Relaxed structures: amorphous Al59Si22Zr19 oxide

A learned potential made each cell by melting and quenching, and DFT then relaxed it at 0 K.

A cell of the glass, with its volume free (Al22O63Si8Zr7), relaxed in r2SCAN+rVV10:
100
Lattice="10.6558 0 0 0 10.6558 0 0 0 10.6558" pbc="T T T"
Al 7.06 6.019 0.03
O 4.676 9.705 0.115
O 2.032 3.471 0.362
O 2.611 0.833 0.586
O 5.321 6.227 0.557
Al 5.965 3.257 0.734
O 4.868 1.82 1.19
O 7.433 2.352 1.35
O 2.382 5.949 1.272
Zr 9.023 4.074 1.383
Al 1.928 7.609 1.408
O 0.235 8.108 1.407
Al 5.016 0.086 1.572
Si 1.822 4.478 1.665
O 7.594 5.549 1.683
O 0.231 4.555 1.984
O 5.459 4.077 2.236
O 8.671 8.57 2.187
O 6.522 10.227 2.181
Al 5.784 5.831 2.315
O 2.795 8.615 2.499
O 2.838 3.81 2.69
O 6.269 7.622 2.681
Si 7.221 8.961 2.847
Si 7.613 1.907 2.928
Si 10.207 8.359 2.89
O 4.023 0.215 3.033
O 8.617 3.235 3.222
Zr 4.253 2.543 3.271
O 8.501 0.67 3.353
Si 3.309 9.512 3.736
O 10.538 9.699 3.666
O 10.549 7.069 3.792
O 6.286 2.091 3.896
O 4.853 6.122 3.87
Al 5.632 7.651 4.416
Al 9.819 0.386 4.463
O 2.647 2.107 4.494
O 7.19 8.88 4.491
O 4.399 8.772 4.648
O 1.979 5.125 4.813
O 2.243 10.035 4.799
O 10.305 2.073 4.863
Al 8.955 3.436 4.944
Al 3.767 5.232 4.921
O 4.64 3.689 5.002
O 7.348 4.531 5.119
Al 0.425 6.079 5.115
O 10.194 4.563 5.364
Al 6.255 3.119 5.545
Zr 1.238 3.16 5.522
Al 2.868 0.747 5.609
O 7.921 2.313 5.906
Al 7.511 5.933 6.104
O 8.784 7.124 6.112
O 9.16 10.556 6.066
O 6.146 7.166 6.165
O 4.336 0.927 6.451
O 3.801 5.99 6.507
O 1.584 1.333 6.641
Zr 7.568 8.95 6.605
O 0.729 6.573 6.807
Si 8.246 1.031 6.88
O 6.896 0.14 6.957
O 1.649 4.063 7.31
O 5.886 3.092 7.432
Al 2.274 5.854 7.452
Al 4.781 7.162 7.546
O 7.807 5.318 7.705
Al 4.966 1.575 7.906
O 2.932 7.633 8.012
Zr 9.564 6.727 8.052
O 8.654 8.645 8.231
Al 1.983 1.051 8.282
O 8.756 1.57 8.273
O 5.595 8.661 8.285
Al 6.495 4.42 8.46
O 5.325 5.819 8.675
O 2.217 10.022 8.833
O 3.416 1.895 8.864
Si 1.861 8.387 8.95
O 0.692 1.873 9.037
O 10.329 5.248 9.133
O 0.306 8.046 9.073
O 5.738 0.629 9.16
O 2.601 5.394 9.197
Zr 0.989 3.902 9.279
Si 5.877 9.725 9.533
Al 9.752 1.502 9.686
O 8.432 6.837 10.029
Al 4.17 5.403 10.05
O 7.034 4.25 10.167
O 4.559 3.696 10.316
Zr 9.129 8.814 10.44
O 7.195 9.329 10.353
O 9.792 10.612 10.437
O 2.427 8.325 10.515
Al 2.942 10.019 10.536
O 9.767 3.027 10.562
Al 3.422 2.294 10.652

A cell of the glass, with its volume free (Al22O63Si8Zr7), relaxed in r2SCAN+rVV10:
100
Lattice="10.5758 0 0 0 10.5758 0 0 0 10.5758" pbc="T T T"
O 5.95 1.313 0.034
Al 1.481 6.374 0.014
O 8.356 2.099 0.145
O 7.988 5.129 0.154
O 10.269 3.719 0.309
O 2.647 7.647 0.402
Al 4.152 4.753 0.506
O 7.041 9.563 0.829
Zr 10.226 1.615 1.016
O 5.277 7.452 0.985
O 4.447 3.205 1.13
O 1.195 10.292 1.09
O 0.386 6.32 1.348
Si 5.371 1.941 1.437
Si 3.785 7.388 1.581
Zr 9.201 5.172 1.669
O 3.674 5.751 1.983
O 8.795 7.645 1.982
O 4.456 0.743 2.121
Al 7.608 8.822 2.321
O 9.469 0.056 2.374
O 6.487 2.333 2.572
O 9.209 3.379 2.571
Al 10.386 7.431 2.596
O 0.826 1.653 2.783
Al 0.867 10.374 2.84
O 3.65 8.25 2.9
O 7.461 5.269 2.975
O 0.865 8.609 3.174
O 6.499 7.863 3.484
Si 3.834 0.716 3.62
O 1.838 4.258 3.578
O 10.007 6.093 3.697
O 2.477 10.376 3.691
Al 3.363 5.311 3.803
O 7.594 9.894 3.841
Si 8.969 0.229 3.924
Zr 7.707 3.247 3.86
Si 6.609 6.294 3.858
Al 1.67 2.554 4.028
O 3.381 2.176 4.103
O 5.152 5.596 4.07
Al 2.38 8.397 4.116
Al 0.849 5.487 4.417
O 2.212 6.614 4.36
O 8.687 1.681 4.464
O 10.284 10.247 4.705
O 4.844 10.545 4.7
Al 6.112 9.168 4.811
O 7.054 6.118 5.444
O 0.713 2.092 5.584
O 4.687 8.302 5.631
O 8.847 4.097 5.727
O 3.617 4.787 5.659
O 6.195 3.536 5.803
O 2.115 9.104 5.805
Al 5.338 5.141 5.854
O 0.852 4.704 5.981
Al 3.76 9.861 6.164
O 7.094 0.994 6.267
Zr 0.871 0.066 6.361
Al 10.325 3.378 6.361
O 6.982 8.877 6.419
O 2.825 0.825 6.543
Al 8.373 5.615 6.536
Al 2.366 5.072 6.82
Si 6.519 2.343 6.902
O 9.732 6.58 7.005
Al 7.716 10.269 7.236
O 5.231 6.234 7.318
Al 5.501 8.179 7.251
O 9.489 10.2 7.389
O 5.133 1.943 7.648
Al 3.396 2.054 7.639
O 1.867 6.58 7.553
O 4.659 9.737 7.687
O 2.536 3.579 7.827
O 7.472 2.783 8.107
O 10.228 3.291 8.133
O 7.516 5.414 8.136
Si 0.328 6.759 8.093
O 1.246 10.32 8.495
Si 6.104 6.019 8.736
O 6.928 10.464 8.836
Al 5.134 0.476 9.032
O 6.167 7.682 8.988
O 0.084 8.053 9.037
Al 10.198 9.723 8.959
O 3.491 1.32 9.241
O 0.364 5.632 9.312
Zr 1.236 3.586 9.507
Zr 8.545 3.705 9.471
O 5.284 5.178 9.802
O 4.428 9.751 10.19
Zr 2.435 10.433 10.163
O 9.394 10.557 10.237
O 1.244 1.782 10.305
Al 7.631 0.462 10.401
O 2.518 4.903 10.402
Al 5.781 8.676 10.473

A cell of the glass, with its volume free (Al22O63Si8Zr7), relaxed in r2SCAN+rVV10:
100
Lattice="10.6196 0 0 0 10.6196 0 0 0 10.6196" pbc="T T T"
O 2.104 2.581 0.062
O 7.985 4.155 0.236
Si 6.34 4.038 0.38
O 9.7 9.524 0.403
O 10.525 6.73 0.623
Si 2.904 8.784 0.709
O 7.068 10.597 0.703
Zr 5.139 0.871 1.078
O 5.269 4.928 1.135
O 6.412 2.598 1.229
Al 10.399 4.885 1.226
O 1.61 4.974 1.236
O 3.254 7.231 1.198
O 5.772 7.819 1.242
O 3.727 10.017 1.173
Si 7.337 7.675 1.349
O 1.426 8.675 1.44
Al 8.298 2.619 1.524
Al 1.511 6.765 1.644
O 10.118 3.168 1.847
Al 4.792 6.474 1.75
O 7.775 6.246 1.879
Al 0.039 9.672 1.913
O 0.681 0.628 1.992
Zr 1.655 2.233 1.953
O 8.061 8.748 2.359
O 3.548 1.545 2.529
Al 7.387 10.446 2.576
O 8.486 1.245 2.689
O 5.643 10.61 2.819
O 10.144 5.519 2.944
O 8.041 3.865 3.153
Al 8.41 5.591 3.335
O 1.606 6.791 3.394
O 4.887 6.457 3.489
Al 3.863 0.061 3.563
O 3.657 8.867 3.589
O 10.382 9.003 3.567
O 1.152 2.731 4.025
Zr 9.426 2.733 4.042
Al 8.818 8.606 4.347
Al 0.638 5.621 4.391
Si 4.503 7.702 4.394
O 7.617 9.98 4.383
O 2.175 10.589 4.541
O 8.295 6.815 4.642
Zr 1.674 8.541 4.569
O 4.936 0.236 5.087
O 10.092 4.403 5.206
O 2.271 4.765 5.242
O 5.769 8.371 5.169
Si 6.286 9.899 5.343
O 8.097 2.284 5.408
Si 1.937 3.196 5.394
O 3.319 7.398 5.457
O 3.093 2.141 5.794
O 0.845 6.77 5.775
O 9.16 8.573 6.156
O 9.86 0.523 6.332
Zr 1.333 0.678 6.388
O 1.064 9.208 6.413
Al 4.289 1.021 6.499
Al 2.678 6.103 6.492
Al 8.417 6.993 6.465
O 0.861 2.804 6.606
O 6.76 10.435 6.76
Al 10.247 4.206 7.014
Zr 8.124 1.292 7.066
O 9.469 5.843 7.285
O 3.164 10.566 7.317
O 5.427 1.956 7.446
O 4.188 5.916 7.436
Al 9.953 9.605 7.497
Al 0.41 6.763 7.554
O 7.264 7.401 7.644
O 1.183 5.106 7.827
O 2.2 7.462 7.8
O 9.066 3.118 7.942
Al 2.081 9.33 8.122
O 0.792 10.539 8.313
O 3.564 3.447 8.563
O 10.296 8.053 8.583
O 8.691 10.44 8.583
Al 4.737 4.936 8.781
Si 4.734 2.341 8.851
Al 3.656 7.246 8.851
Si 6.588 7.265 9.06
O 5.192 8.056 9.112
O 6.246 5.72 9.4
O 5.761 3.459 9.523
Al 9.094 3.34 9.671
O 2.743 8.711 9.71
O 4.51 1.115 9.802
Zr 1.923 4.307 9.797
O 3.42 5.723 9.781
O 10.466 4.315 10.075
Al 9.701 7.913 10.228
Al 8.541 0.103 10.307
O 7.83 7.721 10.29
O 8.828 1.824 10.512

A cell of the glass, with its volume free (Al22O63Si8Zr7), relaxed in r2SCAN+rVV10:
100
Lattice="10.6519 0 0 0 10.6519 0 0 0 10.6519" pbc="T T T"
O 7.978 2.525 0.108
Al 0.105 5.774 0.095
Si 9.269 8.63 0.065
O 4.304 9.646 0.236
Si 6.307 2.338 0.322
O 3.663 5.592 0.618
O 10.11 9.909 0.653
Zr 1.414 10.61 0.825
O 5.884 3.797 0.87
O 0.684 2.153 1.21
O 9.424 5.631 1.349
O 6.119 1.142 1.361
O 1.262 5.886 1.51
O 8.591 8.166 1.468
O 3.032 0.973 1.8
Zr 9.588 3.465 1.753
Si 2.756 5.344 1.897
Al 4.09 10.13 1.911
O 6.562 6.121 1.957
Al 8.181 6.613 2.107
Si 6.335 4.559 2.215
O 2.635 9.172 2.204
O 2.873 3.772 2.332
Al 2.047 2.263 2.448
O 8.095 10.457 2.478
Al 9.57 9.52 2.554
Si 6.658 0.396 2.705
O 7.808 3.965 2.731
O 0.213 8.243 2.694
O 0.598 0.005 2.87
O 5.411 10.065 3.019
O 9.311 2.079 3.34
O 5.394 4.159 3.417
O 10.617 4.371 3.368
Zr 0.403 6.431 3.362
O 2.838 5.853 3.471
O 8.912 6.595 3.742
Al 1.726 9.384 3.682
O 6.616 1.591 3.851
O 1.185 2.244 4.022
Al 10.406 0.956 4.142
Al 3.827 4.316 4.099
O 9.616 9.854 4.411
O 3.657 2.469 4.504
Zr 8.083 3.077 4.736
Al 5.248 1.953 4.912
O 6.824 7.673 4.892
O 2.656 10.405 4.883
Al 0.536 3.89 5.042
O 1.222 8.07 4.967
Si 8.056 6.682 5.157
Al 2.201 1.615 5.422
O 0.509 5.735 5.425
O 7.626 5.142 5.568
O 4.445 4.858 5.669
O 0.42 0.802 5.837
O 8.41 1.249 5.899
O 9.815 3.202 5.881
O 5.243 0.544 5.995
O 6.43 2.787 6.01
O 1.921 3.539 6.088
Si 1.327 6.936 6.169
O 9.056 7.493 6.186
Zr 10.086 9.193 6.182
Al 6.135 8.312 6.343
O 4.362 8.566 6.439
Al 3.746 10.27 6.437
Al 6.856 0.894 6.68
O 2.681 6.289 6.668
Al 9.889 1.571 6.925
Al 3.248 4.399 6.887
O 2.801 1.088 6.981
O 7.068 9.67 7.042
Zr 6.056 4.621 7.153
O 5.935 6.791 7.307
O 0.801 7.875 7.428
O 4.375 3.117 7.505
Al 4.153 7.033 7.48
O 9.682 10.375 7.723
O 4.108 5.354 8.317
O 7.52 1.166 8.367
O 7.45 3.989 8.353
Al 8.072 10.129 8.422
O 3.962 10.266 8.411
O 10.059 2.309 8.59
Zr 3.584 1.779 8.761
O 3.384 7.761 8.909
Al 8.336 2.661 9.029
Al 1.313 7.692 9.155
O 2.387 3.49 9.425
O 1.481 5.989 9.533
Si 3.518 9.246 9.577
Al 3.041 5.135 9.706
O 8.14 9 9.673
O 1.754 1.113 9.805
O 5.307 1.99 9.771
Al 0.805 2.664 9.893
O 1.861 9.186 9.971
O 10.33 7.501 10.126
O 10.459 4.031 10.507

A cell of the glass, with its volume free (Al22O63Si8Zr7), relaxed in r2SCAN+rVV10:
100
Lattice="10.4046 0 0 0 10.4046 0 0 0 10.4046" pbc="T T T"
Al 2.531 7.804 0.039
O 3.872 3.575 0.197
O 6.469 10.019 0.447
O 2.019 1.534 0.527
Al 2.799 10.403 0.526
Zr 0.005 1.62 0.619
O 6.439 4.303 0.624
O 0.746 3.553 0.729
O 3.896 6.277 0.719
Si 0.953 5.225 0.791
O 1.118 6.981 0.824
O 3.731 8.853 0.818
Al 5.714 5.986 0.941
O 9.661 5.529 1.024
Al 9.768 7.352 0.971
O 6.914 7.331 1.149
O 8.211 1.729 1.169
Al 2.517 3.089 1.234
Zr 8.305 3.91 1.446
Si 7.047 0.63 1.607
O 2.105 4.915 2.017
O 0.194 0.355 2.086
O 5.917 1.56 2.281
O 9.469 8.021 2.534
Si 3.819 8.92 2.484
O 3.03 10.363 2.495
Al 6.94 8.399 2.612
Al 3.369 6.039 2.671
O 7.79 10 2.658
O 5.179 5.833 2.755
O 2.724 2.51 2.921
O 9.602 3.276 2.863
O 7.439 4.782 3.024
O 2.952 7.685 3.031
O 5.327 8.885 2.981
Zr 9.859 9.994 3.661
Al 5.478 1.945 3.917
Si 6.074 5 3.885
Al 2.73 0.981 4.065
Al 9.175 7.174 4.056
O 7.466 7.622 4.138
Al 2.36 3.647 4.204
O 5.282 3.635 4.151
Si 9.712 4.023 4.306
O 9.702 5.613 4.294
O 3.076 5.258 4.389
O 4.427 0.671 4.587
O 1.377 10.339 4.683
O 0.751 3.684 4.948
O 9.148 0.901 4.973
O 10.048 8.351 5.019
O 6.619 1.553 5.212
O 8.496 3.449 5.229
O 6.235 5.805 5.325
O 2.678 2.401 5.417
Si 8.127 1.954 5.656
Al 6.599 7.83 5.733
Al 5.539 10.383 5.838
O 7.211 9.552 5.886
Al 3.067 5.92 6.01
O 4.999 8.609 6.021
O 2.552 7.555 6.134
Zr 1.157 8.954 6.275
Al 1.593 3.054 6.744
Al 8.37 10.112 7.034
O 2.037 4.947 7.127
O 8.213 1.509 7.234
O 4.404 6.162 7.167
O 4.994 0.734 7.403
Zr 6.372 5.371 7.427
O 7.226 7.259 7.388
O 2.821 9.775 7.423
O 10.03 9.792 7.392
O 10.403 3.084 7.463
Al 3.956 8.171 7.46
O 7.81 4.08 7.638
O 2.466 2.039 7.933
Si 3.434 0.79 8.003
O 0.663 7.74 8.047
Al 0.938 6.024 8.209
Si 9.302 3.916 8.265
O 5.124 4.014 8.424
O 9.765 5.42 8.538
O 7.47 10.036 8.582
O 5.255 8.794 8.73
O 3.073 7.304 8.847
Al 8.141 1.409 9.092
Al 0 9.183 9.09
Al 5.692 0.136 9.16
Zr 3.739 5.367 9.17
O 5.906 6.245 9.446
O 6.422 1.795 9.517
Zr 6.988 8.061 9.451
O 9.678 0.497 9.585
O 3.937 0.552 9.586
O 8.94 3.036 9.653
O 1.705 5.245 9.676
Al 5.488 3.194 9.967
O 9.13 8.208 9.989
O 1.518 9.342 10.122
